Relaxed point defects in IrAl5Te6Bi6O36 (P321)

Each is one defect in a periodic cell, named by the atoms that it adds and removes. Nearby atoms may have rearranged, and its site needn't be the most stable one. Unless it was free, the lattice is the bulk crystal's, which may come from another functional.

Ir in place of one O atom (Al5Bi6Ir2O35Te6, charge -4, atomic moments summing to 0.9 μB), loosely relaxed in r2SCAN:
54
Lattice="-4.4312 -7.6751 0 -8.8625 0 0 0 0 -10.0018" pbc="T T T"
Ir -4.491 -7.638 -9.993
Te -7.395 -2.596 -9.918
O -5.764 -3.392 -9.122
O -3.088 -3.435 -9.11
O -4.359 -1.037 -9.107
O -4.332 -5.868 -9.015
O -10.402 -5.749 -8.971
O -1.69 -0.735 -9.017
O -7.652 -6.151 -8.938
O -8.75 -3.786 -8.867
Ir -7.962 -1.154 -7.999
Bi -10.303 -7.511 -7.485
Bi -5.979 -5.115 -7.502
Bi -10.272 -2.687 -7.538
O -4.159 -4.126 -6.15
O -8.561 -2.016 -6.152
O -6.083 -6.858 -6.065
O -11.704 -6.448 -6.091
O -5.862 -1.935 -6.067
O -3.113 -1.513 -6.072
O -10.199 -4.346 -5.96
O -8.705 -6.68 -5.887
O -7.41 -4.273 -5.895
Te -4.379 -7.569 -5.083
Te -4.381 -2.543 -5.075
Al -7.373 -7.641 -4.963
Al -11.731 -5.033 -4.988
Al -7.292 -2.593 -4.968
Te -8.812 -5.091 -4.861
O -4.18 -5.956 -3.973
O -3.087 -3.453 -4.03
O -5.809 -3.232 -3.982
O -4.249 -0.963 -3.959
O -10.325 -5.624 -3.852
O -7.443 -1.086 -3.895
O -1.547 -0.587 -3.906
O -7.582 -6.109 -3.793
O -8.522 -3.51 -3.837
Bi -1.466 -2.421 -2.553
Bi -5.939 -0.176 -2.565
Bi -5.969 -5.061 -2.487
O -6.162 -6.945 -1.228
O -4.175 -4.126 -1.232
O -5.851 -1.977 -1.235
O -3.187 -1.591 -1.216
O -11.943 -6.701 -1.091
O -10.295 -4.459 -1.092
O -8.86 -1.638 -1.13
O -8.839 -6.737 -1.038
O -7.591 -4.289 -1.045
Al -4.446 -2.584 -0.154
Te -2.933 -5.05 -0.093
Te -3.087 -0.022 -0.085
Al -8.897 -5.166 -0.033

Ir in place of one Te atom (Al5Bi6Ir2O36Te5, charge -3), loosely relaxed in r2SCAN:
54
Lattice="-4.4312 -7.6751 0 -8.8625 0 0 0 0 -10.0018" pbc="T T T"
Ir -4.433 -7.672 -9.965
Te -11.77 -5.056 -9.997
Al -8.862 -5.114 -9.979
O -3.134 -3.436 -8.977
O -5.847 -3.236 -8.979
O -4.319 -0.989 -8.981
O -7.654 -6.109 -8.924
O -4.283 -5.927 -8.912
O -10.329 -5.664 -8.92
O -8.6 -3.572 -8.922
O -7.415 -0.999 -8.923
O -1.593 -0.759 -8.929
Bi -5.847 -5.03 -7.393
Bi -1.577 -2.544 -7.393
Bi -5.874 -0.097 -7.396
O -4.247 -4.301 -6.11
O -6.036 -1.853 -6.113
O -3.015 -1.528 -6.106
O -5.88 -6.977 -6.026
O -11.969 -6.76 -6.03
O -8.631 -6.706 -6.05
O -10.352 -4.52 -6.048
O -7.606 -4.122 -6.047
O -8.735 -1.601 -6.03
Te -13.289 -7.672 -4.981
Te -8.865 -5.119 -4.992
Al -2.975 -5.099 -5.005
Ir -4.435 -2.557 -5.018
Al -7.363 -2.548 -5.005
Al -2.955 -0.024 -5.004
O -7.521 -6.021 -3.955
O -10.32 -5.824 -3.955
O -8.752 -3.504 -3.957
O -4.216 -6.08 -3.933
O -3.028 -3.6 -3.93
O -6.041 -3.257 -3.928
O -7.584 -0.981 -3.934
O -4.215 -0.824 -3.919
O -1.485 -0.608 -3.934
Bi -5.881 -4.973 -2.599
Bi -1.621 -2.603 -2.603
Bi -5.789 -0.094 -2.603
O -8.755 -6.703 -1.066
O -10.295 -4.412 -1.056
O -7.547 -4.219 -1.067
O -4.185 -4.103 -1.1
O -5.895 -1.996 -1.105
O -3.226 -1.566 -1.103
O -6.001 -6.962 -1.034
O -11.886 -6.678 -1.026
O -8.704 -1.719 -1.03
Te -7.464 -7.659 -0.001
Te -7.358 -2.628 -0.002
Al -4.434 -2.556 -0.04

Ir in place of one Te atom (Al5Bi6Ir2O36Te5, charge -2, atomic moments summing to 1 μB), loosely relaxed in r2SCAN:
54
Lattice="-4.4312 -7.6751 0 -8.8625 0 0 0 0 -10.0018" pbc="T T T"
Te -11.771 -5.054 -9.998
Al -8.859 -5.113 -9.97
Ir -8.862 -0.001 -9.983
O -3.129 -3.441 -8.972
O -5.852 -3.237 -8.975
O -4.319 -0.98 -8.976
O -7.637 -6.106 -8.914
O -4.277 -5.937 -8.924
O -10.328 -5.693 -8.913
O -8.61 -3.566 -8.916
O -7.422 -0.997 -8.935
O -1.582 -0.756 -8.941
Bi -5.865 -5.039 -7.404
Bi -1.568 -2.547 -7.394
Bi -5.865 -0.056 -7.445
O -4.27 -4.26 -6.079
O -5.989 -1.884 -6.087
O -3.03 -1.526 -6.112
O -5.879 -6.986 -6.035
O -11.971 -6.741 -6.038
O -8.655 -6.72 -6.041
O -10.355 -4.516 -6.049
O -7.604 -4.136 -6.047
O -8.707 -1.6 -6.029
Te -13.28 -7.668 -4.984
Te -8.873 -5.123 -4.987
Al -2.976 -5.099 -5.004
Al -7.384 -2.562 -4.986
Ir -4.452 -2.527 -5.024
Al -2.937 -0.017 -5.02
O -7.54 -6.048 -3.952
O -3.055 -3.559 -3.964
O -4.22 -6.075 -3.931
O -10.332 -5.808 -3.94
O -8.744 -3.509 -3.946
O -6.031 -3.245 -3.929
O -7.565 -0.97 -3.937
O -4.209 -0.89 -3.941
O -1.476 -0.616 -3.936
Bi -5.881 -4.983 -2.6
Bi -1.608 -2.595 -2.592
Bi -5.822 -0.086 -2.552
O -7.545 -4.223 -1.057
O -4.189 -4.109 -1.102
O -5.899 -1.983 -1.099
O -3.221 -1.567 -1.109
O -6.002 -6.954 -1.045
O -11.873 -6.686 -1.04
O -8.755 -6.701 -1.048
O -10.292 -4.415 -1.043
O -8.709 -1.726 -1.048
Te -7.458 -7.667 -0.003
Te -7.36 -2.63 -0.003
Al -4.432 -2.556 -0.037

Bi in place of one O atom (Al5Bi7IrO35Te6, charge +1), loosely relaxed in r2SCAN:
54
Lattice="-4.4312 -7.6751 0 -8.8625 0 0 0 0 -10.0018" pbc="T T T"
Al -8.934 -5.243 -9.925
Te -7.395 -2.674 -9.944
Ir -0.143 -0.044 -9.927
O -4.398 -1.138 -9.312
O -5.761 -3.464 -9.054
O -1.788 -0.873 -9.076
O -3.081 -3.524 -9.038
O -7.756 -6.364 -8.917
O -10.443 -5.94 -8.9
O -4.402 -5.908 -8.946
O -8.764 -3.786 -8.761
Bi -7.551 -0.391 -7.904
Bi -10.375 -2.82 -7.598
Bi -5.943 -4.993 -7.442
Bi -4.711 -0.097 -7.427
O -4.251 -4.105 -6.121
O -5.879 -1.859 -6.092
O -8.631 -1.466 -6.149
O -3.224 -1.428 -6.107
O -12.094 -6.636 -6.024
O -10.318 -4.475 -6.005
O -7.585 -4.036 -5.973
O -5.936 -6.96 -5.913
O -8.477 -6.536 -5.822
Al -2.954 -5.079 -4.985
Al -7.355 -2.463 -5.01
Te -4.436 -2.504 -5.012
Te -4.472 -7.587 -4.892
Al -7.338 -7.571 -4.772
Te -8.845 -4.98 -4.838
O -3.133 -3.462 -4.035
O -5.915 -3.104 -3.97
O -7.58 -0.919 -3.97
O -4.244 -6 -3.866
O -10.349 -5.676 -3.877
O -8.634 -3.357 -3.885
O -4.254 -0.901 -3.938
O -1.472 -0.681 -3.88
O -7.56 -5.952 -3.746
Bi -5.95 -0.133 -2.481
Bi -5.957 -4.968 -2.449
Bi -10.361 -2.653 -2.431
O -6.126 -6.997 -1.299
O -3.259 -1.67 -1.332
O -4.115 -4.221 -1.187
O -5.96 -2.17 -1.245
O -8.842 -6.75 -1.125
O -11.989 -6.8 -1.019
O -10.298 -4.551 -1
O -8.859 -1.76 -1.021
O -7.637 -4.301 -0.922
Te -3.073 -0.099 -0.267
Al -4.468 -2.715 -0.204
Te -11.8 -5.166 -0.019

Bi in place of one O atom (Al5Bi7IrO35Te6, charge +3), loosely relaxed in r2SCAN:
54
Lattice="-4.4312 -7.6751 0 -8.8625 0 0 0 0 -10.0018" pbc="T T T"
Ir -13.259 -7.67 -9.906
Te -3.128 -0.102 -9.912
O -5.708 -3.269 -9.303
O -3.157 -3.31 -9.254
O -7.262 -0.993 -8.997
O -7.648 -6.035 -8.864
O -4.16 -5.92 -8.872
O -10.3 -5.453 -8.881
O -8.453 -3.503 -8.941
O -1.486 -0.781 -8.828
Bi -4.45 -2.199 -7.746
Bi -9.906 -2.602 -7.559
Bi -6.096 -5.35 -7.496
Bi -10.518 -7.072 -7.432
O -5.97 -7.064 -6.07
O -8.708 -6.717 -6.06
O -12.119 -6.58 -6.097
O -10.372 -4.591 -6.15
O -7.608 -4.13 -6.108
O -4.265 -3.991 -6.089
O -8.611 -1.548 -6.098
O -5.873 -1.864 -5.95
O -3.148 -1.619 -5.937
Al -7.425 -7.674 -4.973
Te -4.461 -7.653 -4.976
Te -8.891 -5.087 -5.013
Al -2.986 -5.051 -4.994
Al -7.385 -2.54 -4.977
Te -4.462 -2.553 -4.753
O -7.633 -6.083 -3.969
O -4.286 -6.024 -4
O -10.382 -5.699 -3.977
O -8.717 -3.472 -4.02
O -7.581 -0.921 -3.971
O -3.121 -3.542 -3.885
O -5.976 -3.256 -3.875
O -1.505 -0.567 -3.921
O -4.242 -0.916 -3.849
Bi -10.287 -7.512 -2.527
Bi -6.022 -5.333 -2.501
Bi -10.291 -2.522 -2.516
O -4.175 -4.336 -1.372
O -5.9 -1.898 -1.33
O -3.195 -1.587 -1.302
O -10.268 -4.42 -1.09
O -7.552 -4.155 -1.138
O -11.83 -6.741 -0.984
O -8.721 -6.645 -1.038
O -8.741 -1.669 -1.033
O -6.048 -7.001 -0.873
Al -4.427 -2.73 -0.711
Te -7.285 -2.543 -0.153
Te -11.768 -5.045 -0.093
Al -8.793 -5.064 -0.032

Bi in place of one O atom (Al5Bi7IrO35Te6, charge +5), loosely relaxed in r2SCAN:
54
Lattice="-4.4312 -7.6751 0 -8.8625 0 0 0 0 -10.0018" pbc="T T T"
O -8.715 -3.261 -9.098
O -3.354 -3.428 -8.984
O -6.158 -2.922 -9.018
O -4.391 -0.919 -8.973
O -4.16 -6.083 -8.897
O -10.318 -5.283 -8.942
O -1.576 -0.695 -8.92
O -7.846 -6.112 -8.82
Bi -9.713 -6.887 -7.635
Bi -1.785 -2.723 -7.586
Bi -7.318 -1.412 -7.595
Bi -5.94 -5.231 -7.315
O -10.235 -4.72 -6.188
O -4.233 -4.236 -6.167
O -3.181 -1.617 -6.156
O -11.983 -6.893 -6.105
O -5.841 -7.049 -6.025
O -8.398 -6.643 -6.019
O -5.997 -1.98 -5.988
O -8.704 -1.745 -5.968
O -7.479 -4.148 -5.925
Al -11.761 -5.223 -5.103
Te -4.397 -2.633 -5.064
Al -2.884 -0.058 -4.985
Te -8.805 -5.103 -4.888
Te -8.812 -0.029 -4.916
Al -7.357 -2.628 -4.744
O -3.059 -3.608 -4.135
O -4.17 -6.077 -3.964
O -10.325 -5.817 -4.005
O -4.181 -1.042 -4.004
O -1.459 -0.657 -3.954
O -5.818 -3.283 -3.91
O -7.521 -0.991 -3.888
O -7.571 -6.14 -3.849
O -8.711 -3.525 -3.839
Bi -10.181 -7.654 -2.628
Bi -5.842 -5.18 -2.622
Bi -1.713 -2.542 -2.584
O -8.826 -1.605 -1.381
O -5.964 -1.905 -1.264
O -10.388 -4.396 -1.169
O -7.581 -4.247 -1.179
O -5.898 -7.169 -1.078
O -8.684 -6.659 -1.065
O -4.383 -4.136 -1.082
O -3.311 -1.583 -1.098
O -11.801 -6.723 -0.959
Te -7.515 -2.555 -0.42
Al -8.896 -5.031 -0.141
Te -2.989 -4.966 -0.089
Al -4.603 -2.493 -0.053
Ir -13.25 -7.637 -0.003
Te -3.063 -0.041 -0.008

Bi in place of one O atom (Al5Bi7IrO35Te6, charge -1), loosely relaxed in r2SCAN:
54
Lattice="-4.4312 -7.6751 0 -8.8625 0 0 0 0 -10.0018" pbc="T T T"
Al -8.925 -5.19 -9.967
O -4.364 -1.068 -9.155
O -1.692 -0.823 -9.163
O -4.426 -5.88 -9.077
O -5.797 -3.441 -9.057
O -3.098 -3.45 -9.081
O -7.699 -6.255 -8.925
O -10.414 -5.778 -8.92
O -8.71 -3.786 -8.841
Bi -7.899 -0.864 -7.982
Bi -10.315 -2.71 -7.567
Bi -9.706 -7.508 -7.548
Bi -5.963 -5.053 -7.492
O -4.254 -4.162 -6.138
O -5.903 -1.84 -6.054
O -3.144 -1.494 -6.097
O -10.269 -4.519 -5.969
O -5.856 -7.022 -5.933
O -12 -6.746 -5.945
O -8.467 -6.588 -5.879
O -7.542 -4.067 -5.916
O -8.802 -1.675 -5.682
Te -4.408 -2.519 -5.076
Al -11.795 -5.129 -4.991
Al -7.317 -7.641 -4.883
Al -7.353 -2.506 -4.871
Te -4.428 -7.641 -4.826
Te -8.811 -5.057 -4.831
O -3.123 -3.506 -4.066
O -5.855 -3.116 -3.955
O -4.204 -0.944 -3.964
O -4.231 -6.005 -3.855
O -10.329 -5.75 -3.863
O -7.534 -6.044 -3.772
O -7.531 -0.923 -3.809
O -1.488 -0.582 -3.787
O -8.577 -3.509 -3.739
Bi -5.934 -5.01 -2.493
Bi -1.535 -2.584 -2.48
Bi -5.861 -0.104 -2.505
O -6.245 -6.931 -1.355
O -3.299 -1.599 -1.265
O -4.135 -4.135 -1.219
O -5.939 -2.108 -1.194
O -8.797 -1.741 -1.155
O -11.901 -6.698 -1.113
O -8.884 -6.722 -1.029
O -10.292 -4.462 -1.035
O -7.618 -4.302 -1.007
Te -3.072 -0.037 -0.186
Ir -4.516 -7.654 -0.11
Te -2.946 -5.083 -0.059
Al -4.468 -2.643 -0.144
Te -7.405 -2.696 -0.02

Bi in place of one O atom (Al5Bi7IrO35Te6, charge -3), loosely relaxed in r2SCAN:
54
Lattice="-4.4312 -7.6751 0 -8.8625 0 0 0 0 -10.0018" pbc="T T T"
Al -8.943 -5.206 -9.966
Te -7.428 -2.723 -9.953
O -1.707 -0.871 -9.285
O -4.471 -5.89 -9.188
O -4.367 -1.074 -9.164
O -3.091 -3.443 -9.145
O -7.754 -6.31 -8.964
O -10.443 -5.808 -8.961
O -5.773 -3.42 -9.023
O -8.747 -3.792 -8.851
Bi -7.948 -0.79 -7.992
Bi -9.663 -7.603 -7.456
Bi -1.541 -2.59 -7.54
Bi -5.825 -5.086 -7.438
O -4.077 -4.553 -6.37
O -3.108 -1.201 -6.344
O -5.742 -6.963 -5.973
O -8.338 -6.442 -6.028
O -10.219 -4.504 -6.005
O -6.057 -1.672 -6.004
O -7.468 -3.99 -5.851
O -11.848 -6.876 -5.834
O -8.826 -1.673 -5.649
Te -4.406 -2.473 -5.14
Al -7.267 -7.566 -5.017
Al -11.747 -5.161 -5.041
Te -8.775 -5.018 -4.873
Te -13.261 -7.633 -4.798
Al -7.359 -2.45 -4.823
O -4.146 -0.829 -4.079
O -2.945 -3.626 -4.006
O -7.473 -5.997 -3.858
O -4.216 -5.984 -3.863
O -10.233 -5.86 -3.941
O -1.52 -0.547 -3.859
O -5.916 -2.971 -3.816
O -8.634 -3.509 -3.714
O -7.628 -0.936 -3.688
Bi -1.596 -2.615 -2.55
Bi -5.802 -0.183 -2.56
Bi -5.936 -4.93 -2.528
O -6.292 -6.926 -1.411
O -3.424 -1.569 -1.337
O -11.892 -6.707 -1.177
O -4.142 -4.119 -1.248
O -8.926 -6.709 -1.085
O -10.296 -4.466 -1.082
O -5.984 -2.113 -1.134
O -8.755 -1.824 -1.131
O -7.59 -4.33 -0.968
Te -3.11 -0.032 -0.242
Ir -0.085 -0.014 -0.197
Te -2.946 -5.098 -0.101
Al -4.493 -2.644 -0.146

Bi in place of one O atom (Al5Bi7IrO35Te6, charge +2, atomic moments summing to 0.9 μB), loosely relaxed in r2SCAN:
54
Lattice="-4.4312 -7.6751 0 -8.8625 0 0 0 0 -10.0018" pbc="T T T"
Te -7.411 -2.644 -9.982
Al -8.904 -5.24 -9.926
O -4.286 -1.176 -9.211
O -1.659 -0.972 -9.173
O -3.108 -3.593 -9.008
O -5.808 -3.393 -8.993
O -4.315 -6.085 -8.928
O -10.396 -5.927 -8.894
O -7.75 -6.409 -8.847
O -8.753 -3.737 -8.787
Bi -7.687 -0.275 -7.756
Bi -10.421 -2.844 -7.603
Bi -4.803 0.001 -7.477
Bi -6.007 -4.961 -7.413
O -3.287 -1.391 -6.212
O -4.292 -4.1 -6.148
O -5.961 -1.833 -6.119
O -8.688 -1.445 -6.087
O -10.332 -4.496 -6.023
O -7.593 -4.021 -5.988
O -5.912 -6.945 -5.886
O -12.101 -6.629 -5.949
O -8.442 -6.517 -5.891
Te -4.478 -2.474 -5.083
Al -2.969 -5.053 -4.973
Al -7.388 -2.448 -4.989
Te -8.856 -4.984 -4.855
Al -7.345 -7.564 -4.814
Te -4.493 -7.566 -4.792
O -3.163 -3.42 -4.102
O -5.923 -3.076 -3.99
O -4.26 -0.885 -4.01
O -10.355 -5.661 -3.874
O -8.657 -3.363 -3.895
O -7.584 -0.906 -3.922
O -7.583 -5.962 -3.762
O -4.253 -5.959 -3.817
O -1.515 -0.662 -3.834
Bi -5.971 -4.913 -2.469
Bi -10.424 -2.717 -2.475
Bi -5.871 -0.141 -2.504
O -3.265 -1.668 -1.33
O -5.925 -2.174 -1.219
O -8.799 -1.831 -1.218
O -6.046 -6.915 -1.147
O -11.908 -6.834 -1.067
O -8.781 -6.763 -1.091
O -4.148 -4.264 -1.137
O -10.29 -4.566 -0.998
O -7.602 -4.313 -0.898
Al -4.462 -2.732 -0.15
Te -3.028 -0.13 -0.232
Ir -8.901 -0.16 -0.076
Te -11.777 -5.21 -0.024

Bi in place of one O atom (Al5Bi7IrO35Te6, charge +4, atomic moments summing to 0.9 μB), loosely relaxed in r2SCAN:
54
Lattice="-4.4312 -7.6751 0 -8.8625 0 0 0 0 -10.0018" pbc="T T T"
O -8.708 -3.286 -9.054
O -3.351 -3.46 -9.003
O -6.114 -2.935 -9.011
O -4.357 -0.92 -8.988
O -1.566 -0.771 -8.953
O -4.156 -6.125 -8.922
O -10.329 -5.336 -8.945
O -7.836 -6.121 -8.79
Bi -9.716 -6.937 -7.643
Bi -1.798 -2.741 -7.606
Bi -7.365 -1.442 -7.608
Bi -5.911 -5.227 -7.351
O -10.241 -4.72 -6.189
O -4.23 -4.228 -6.184
O -3.181 -1.611 -6.154
O -11.991 -6.888 -6.102
O -5.848 -7.045 -6.025
O -8.419 -6.655 -6.015
O -5.982 -1.964 -5.984
O -7.481 -4.142 -5.939
O -8.734 -1.74 -5.935
Al -11.771 -5.224 -5.106
Te -4.407 -2.626 -5.067
Al -2.886 -0.055 -4.98
Te -8.809 -5.101 -4.901
Te -8.82 -0.022 -4.906
Al -7.354 -2.617 -4.745
O -3.073 -3.615 -4.149
O -4.184 -6.066 -3.966
O -10.33 -5.804 -4.003
O -4.169 -1.046 -3.996
O -7.585 -6.139 -3.853
O -5.823 -3.269 -3.913
O -7.516 -0.978 -3.884
O -1.465 -0.641 -3.932
O -8.702 -3.53 -3.84
Bi -10.17 -7.648 -2.607
Bi -5.873 -5.159 -2.578
Bi -1.728 -2.564 -2.583
O -8.873 -1.647 -1.43
O -5.931 -1.925 -1.293
O -10.388 -4.396 -1.145
O -7.576 -4.19 -1.135
O -4.347 -4.126 -1.112
O -3.28 -1.551 -1.11
O -5.936 -6.987 -0.992
O -11.825 -6.731 -1.04
O -8.698 -6.633 -1.033
Te -7.509 -2.469 -0.381
Al -8.886 -4.995 -0.105
Te -3 -5.019 -0.1
Al -4.581 -2.494 -0.073
Ir -8.77 -0.076 -0.019
Te -3.03 -0.008 -0.016

Bi in place of one O atom (Al5Bi7IrO35Te6, charge -2, atomic moments summing to 0.8 μB), loosely relaxed in r2SCAN:
54
Lattice="-4.4312 -7.6751 0 -8.8625 0 0 0 0 -10.0018" pbc="T T T"
Te -7.412 -2.707 -9.986
Al -8.951 -5.204 -9.933
O -4.386 -1.082 -9.259
O -1.718 -0.896 -9.301
O -4.43 -5.904 -9.054
O -3.104 -3.445 -9.068
O -7.758 -6.344 -8.951
O -5.785 -3.416 -9.019
O -10.43 -5.816 -8.922
O -8.766 -3.743 -8.828
Bi -7.802 -0.7 -8.006
Bi -1.563 -2.574 -7.591
Bi -5.94 -5.051 -7.408
Bi -4.945 -0.073 -7.377
O -3.109 -0.958 -6.599
O -8.372 -6.348 -6.058
O -4.297 -4.457 -6.065
O -5.936 -1.873 -6.13
O -5.748 -6.907 -5.954
O -10.334 -4.389 -5.9
O -7.536 -3.975 -5.928
O -11.894 -6.821 -5.848
O -8.76 -1.633 -5.815
Te -4.314 -2.578 -5.095
Al -7.293 -7.515 -5.039
Al -11.792 -5.195 -4.909
Te -8.815 -4.958 -4.87
Al -7.298 -2.454 -4.935
Te -13.277 -7.664 -4.828
O -4.226 -0.716 -4.133
O -5.823 -3.044 -3.962
O -1.555 -0.66 -3.965
O -7.472 -5.947 -3.896
O -10.239 -5.824 -3.903
O -4.22 -6.113 -3.756
O -3.133 -3.748 -3.786
O -8.592 -3.448 -3.753
O -7.565 -0.979 -3.809
Bi -5.785 -0.155 -2.604
Bi -5.916 -4.957 -2.512
Bi -1.596 -2.644 -2.512
O -6.25 -6.955 -1.426
O -3.39 -1.601 -1.372
O -4.16 -4.18 -1.159
O -5.97 -2.194 -1.215
O -11.903 -6.701 -1.113
O -8.899 -6.693 -1.112
O -8.751 -1.775 -1.148
O -10.313 -4.454 -1.035
O -7.609 -4.342 -0.943
Te -3.106 -0.042 -0.282
Al -4.501 -2.672 -0.162
Ir -0.068 -0.008 -0.136
Te -11.801 -5.115 -0.027

Bi in place of one O atom (Al5Bi7IrO35Te6, charge -4, atomic moments summing to 0.9 μB), loosely relaxed in r2SCAN:
54
Lattice="-4.4312 -7.6751 0 -8.8625 0 0 0 0 -10.0018" pbc="T T T"
Al -8.895 -5.182 -9.954
Te -7.393 -2.698 -9.928
O -1.715 -0.883 -9.311
O -4.754 -6.023 -9.163
O -3.041 -3.289 -9.171
O -4.391 -1.008 -9.219
O -7.682 -6.298 -8.983
O -5.721 -3.399 -9.039
O -10.26 -5.819 -8.862
O -8.68 -3.767 -8.846
Bi -7.952 -0.775 -8.005
Bi -9.667 -7.518 -7.537
Bi -5.825 -5.1 -7.465
Bi -1.587 -2.583 -7.531
O -4.004 -4.611 -6.467
O -3.07 -1.231 -6.356
O -5.748 -6.965 -5.962
O -8.352 -6.459 -6.015
O -10.217 -4.529 -5.99
O -6.123 -1.689 -5.973
O -11.848 -6.905 -5.802
O -7.506 -3.993 -5.799
O -8.84 -1.678 -5.628
Te -4.468 -2.462 -5.172
Al -11.757 -5.163 -5.069
Al -7.273 -7.586 -5.02
Te -4.413 -7.644 -4.777
Te -8.781 -5.036 -4.844
Al -7.387 -2.46 -4.79
O -4.161 -0.86 -4.126
O -2.97 -3.62 -4.039
O -4.231 -5.975 -3.872
O -10.256 -5.845 -3.911
O -7.484 -6.022 -3.839
O -5.918 -2.974 -3.802
O -1.534 -0.562 -3.848
O -8.658 -3.524 -3.669
O -7.648 -0.944 -3.655
Bi -5.9 -4.913 -2.507
Bi -1.627 -2.675 -2.529
Bi -5.849 -0.158 -2.51
O -6.274 -6.936 -1.452
O -3.432 -1.527 -1.384
O -4.131 -4.072 -1.274
O -11.882 -6.807 -1.219
O -8.712 -1.862 -1.152
O -8.898 -6.661 -1.104
O -5.976 -2.078 -1.136
O -10.274 -4.467 -1.039
O -7.534 -4.314 -0.947
Te -3.099 -0.01 -0.276
Al -4.464 -2.605 -0.173
Ir -0.103 -0.053 -0.226
Te -2.949 -5.101 -0.031

Bi in place of one Al atom (Al4Bi7IrO36Te6, charge +2), loosely relaxed in r2SCAN:
54
Lattice="-4.4312 -7.6751 0 -8.8625 0 0 0 0 -10.0018" pbc="T T T"
Al -8.849 -5.136 -9.969
Te -2.921 -5.056 -9.956
O -3.1 -3.436 -8.954
O -5.859 -3.222 -9.002
O -7.481 -1.01 -8.952
O -4.323 -0.969 -8.981
O -1.585 -0.749 -8.953
O -7.615 -6.101 -8.906
O -4.305 -5.953 -8.924
O -10.332 -5.727 -8.885
O -8.599 -3.575 -8.92
Bi -5.982 -5.012 -7.593
Bi -10.232 -2.624 -7.59
Bi -5.943 -0.028 -7.593
O -3.2 -1.739 -6.164
O -5.74 -7.027 -6.144
O -11.899 -6.707 -6.071
O -8.771 -6.577 -6.102
O -4.296 -4.259 -6.1
O -5.932 -1.968 -6.076
O -10.402 -4.403 -6.047
O -7.623 -4.115 -6.021
O -8.63 -1.591 -6.042
Al -2.966 -5.126 -5.028
Te -8.952 -4.968 -4.961
Te -4.516 -2.699 -5.043
Al -7.391 -2.553 -4.973
Te -8.691 -0.002 -5.002
Bi -2.941 -0.001 -5.005
O -4.208 -6.088 -3.962
O -3.193 -3.562 -3.983
O -5.965 -3.269 -3.952
O -10.368 -5.705 -3.925
O -8.726 -3.416 -3.899
O -4.332 -1.099 -3.901
O -7.462 -0.967 -3.932
O -1.314 -0.66 -3.87
O -7.635 -5.934 -3.847
Bi -10.371 -7.646 -2.411
Bi -5.809 -5.047 -2.414
Bi -1.552 -2.654 -2.409
O -6.01 -6.943 -1.066
O -7.536 -4.227 -1.056
O -4.178 -4.099 -1.082
O -5.907 -1.943 -1.116
O -8.746 -1.728 -1.07
O -3.199 -1.566 -1.109
O -11.91 -6.669 -1.047
O -8.751 -6.696 -1.027
O -10.288 -4.444 -1
Ir -4.456 -7.672 0
Te -7.355 -2.615 -0.047
Al -4.421 -2.532 -0.036
Te -3.031 0 -0.005

Bi in place of one Ir atom (Al5Bi7O36Te6, charge +2), loosely relaxed in r2SCAN:
54
Lattice="-4.4312 -7.6751 0 -8.8625 0 0 0 0 -10.0018" pbc="T T T"
Te -7.54 -7.669 -10.001
Al -4.429 -2.556 -9.976
O -7.63 -6.085 -8.954
O -10.33 -5.706 -8.962
O -8.64 -3.557 -8.961
O -4.194 -5.93 -8.871
O -3.093 -3.423 -8.935
O -5.85 -3.284 -8.932
O -7.472 -1.082 -8.871
O -4.345 -0.968 -8.932
O -1.634 -0.652 -8.861
Bi -10.274 -7.611 -7.406
Bi -5.996 -5.096 -7.407
Bi -10.317 -2.645 -7.406
O -11.995 -6.716 -6.055
O -4.271 -4.18 -6.076
O -5.908 -1.882 -6.074
O -8.683 -1.607 -6.051
O -3.108 -1.608 -6.075
O -5.907 -7.026 -6.048
O -8.648 -6.715 -6.027
O -10.346 -4.503 -6.028
O -7.587 -4.132 -6.028
Te -4.429 -2.56 -5.053
Al -11.83 -5.144 -5.004
Te -8.86 -5.118 -4.952
Al -7.399 -2.532 -5.003
Te -8.86 -0.002 -5.003
Al -2.921 0 -5.001
O -4.248 -6.074 -3.954
O -3.151 -3.541 -3.979
O -5.92 -3.172 -3.978
O -7.557 -0.957 -3.956
O -4.215 -0.967 -3.974
O -1.478 -0.647 -3.952
O -7.534 -6.063 -3.93
O -10.345 -5.79 -3.931
O -8.702 -3.5 -3.929
Bi -5.881 -5.03 -2.598
Bi -1.563 -2.582 -2.599
Bi -5.843 -0.063 -2.599
O -6.06 -7.003 -1.131
O -8.783 -6.708 -1.071
O -11.914 -6.589 -1.141
O -10.283 -4.396 -1.073
O -7.526 -4.249 -1.073
O -4.209 -4.112 -1.05
O -8.615 -1.743 -1.138
O -5.889 -1.97 -1.046
O -3.188 -1.58 -1.043
Al -8.865 -5.116 -0.029
Te -2.881 -4.981 -0.004
Te -7.305 -2.695 -0.003
Bi -0.002 0 0
